Relaxed structures: Fm-3m Co2MnSi(110) on P63/m Si3N4(10-10)

2 cells of Co2MnSi(110) on 2 of Si3N4(10-10), with [001] along [0001]; the film is strained by +4.2% and −3.6% in the plane and −0.3% along its normal. The learned potential PET-MAD placed the film on the substrate, for up to three pairs of terminations. DFT then relaxed up to 6 Å on each side of the interface, with the rest of the substrate held and the rest of the film rigid, and the same atoms of each slab alone.

The strained slab of Fm-3m Co2MnSi(110) alone (24 Co, 12 Mn and 12 Si atoms), relaxed in r2SCAN+rVV10:
48
Lattice="5.8054 0 0 0 7.5971 0 0 0 23.04" pbc="T T F"
Mn 2.178 2.051 6.55
Mn 2.178 5.85 6.55
Co 0.624 0.152 6.654
Co 3.733 0.152 6.654
Si 5.081 2.051 6.725
Co 0.624 3.95 6.654
Co 3.733 3.95 6.654
Si 5.081 5.85 6.725
Si 2.178 0.152 8.538
Si 2.178 3.95 8.538
Mn 5.081 0.152 8.615
Co 0.756 2.051 8.601
Co 3.601 2.051 8.601
Mn 5.081 3.95 8.615
Co 0.756 5.85 8.601
Co 3.601 5.85 8.601
Co 0.721 0.152 10.548
Co 3.636 0.152 10.548
Si 5.081 2.051 10.545
Co 0.721 3.95 10.548
Co 3.636 3.95 10.548
Si 5.081 5.85 10.545
Mn 2.178 2.051 10.554
Mn 2.178 5.85 10.554
Si 2.178 0.152 12.502
Mn 5.081 0.152 12.502
Co 0.727 2.051 12.502
Co 3.63 2.051 12.502
Si 2.178 3.95 12.502
Mn 5.081 3.95 12.502
Co 0.727 5.85 12.502
Co 3.63 5.85 12.502
Co 0.727 0.152 14.466
Co 3.63 0.152 14.466
Mn 2.178 2.051 14.466
Si 5.081 2.051 14.466
Co 0.727 3.95 14.466
Co 3.63 3.95 14.466
Mn 2.178 5.85 14.466
Si 5.081 5.85 14.466
Si 2.178 0.152 16.431
Mn 5.081 0.152 16.431
Co 0.727 2.051 16.431
Co 3.63 2.051 16.431
Si 2.178 3.95 16.431
Mn 5.081 3.95 16.431
Co 0.727 5.85 16.431
Co 3.63 5.85 16.431
